Computed properties of LaAgZn2 (Pnma)

The starting structure is a guess, made by putting other elements into another crystal's structure, and relaxing or resizing it with learned potentials.

How was it computed?
r2SCAN: meta-GGA DFT (our DFT code), gave the structure
HSE06: hybrid DFT (our DFT code), at the r2SCAN geometry
PBEsol: plane-wave DFT (our DFT code), relaxed for itself

Computing times, on virtual CPUs of a shared Intel Xeon server
Method | k-points | One run
r2SCAN (our DFT code) | 5×7×3 | 2.3 min on 1 CPU
r2SCAN (VASP) | 5×7×3 | not given
PBEsol (our DFT code) | 5×7×3 | 84 s on 1 CPU
r2SCAN+SOC (our DFT code) | 5×7×3 | 1.9 min on 4 CPUs
HSE06 (our DFT code) | 5×7×3 | 1.9 min on 8 CPUs
One run is the wall time to compute the 16-atom cell from scratch, at fixed geometry with those k-points, plus any analysis of its bands, orbitals and charges, which differs between methods.

HSE06 tends to make a metal's bands too wide and its moments too large, so a GGA is often nearer to measurement. The density of states is a broadened average over interpolated bands, and can be 20% or more from the value at the Fermi level itself.

Where are the atoms?
The crystal is orthorhombic (Pnma). Its primitive cell in fractional coordinates:
a, b, c = 7.076, 4.537, 10.379 Å; α, β, γ = 90°, 90°, 90°
Zn 0.5914 0.25 0.3586
Zn 0.4086 0.75 0.6414
Zn 0.9086 0.75 0.8586
Zn 0.0914 0.25 0.1414
Zn 0.796 0.25 0.9598
Zn 0.204 0.75 0.0402
Zn 0.704 0.75 0.4598
Zn 0.296 0.25 0.5402
Ag 0.9684 0.25 0.4008
Ag 0.0316 0.75 0.5992
Ag 0.5316 0.75 0.9008
Ag 0.4684 0.25 0.0992
La 0.716 0.25 0.6668
La 0.284 0.75 0.3332
La 0.784 0.75 0.1668
La 0.216 0.25 0.8332

What does the calculation predict?
Property | Method and value
Formation energy (eV/atom) | r2SCAN gives −0.332, PBEsol gives −0.313
Volume per atom (Å³) | r2SCAN gives 20.82, PBEsol gives 20.01
Bulk modulus (GPa) | PBEsol gives 73
Density of states within 0.4 eV of E_F (states/eV per atom) | r2SCAN gives 0.67, HSE06 gives 0.60, PBEsol gives 0.69
Shear modulus (GPa) | PBEsol gives 26

It has no band gap in r2SCAN, and the states at the Fermi level are mainly La d and Zn p. It has none in HSE06 either.

What is known of its stability?
At 0 K, PBEsol finds no imaginary vibration at the zone centre.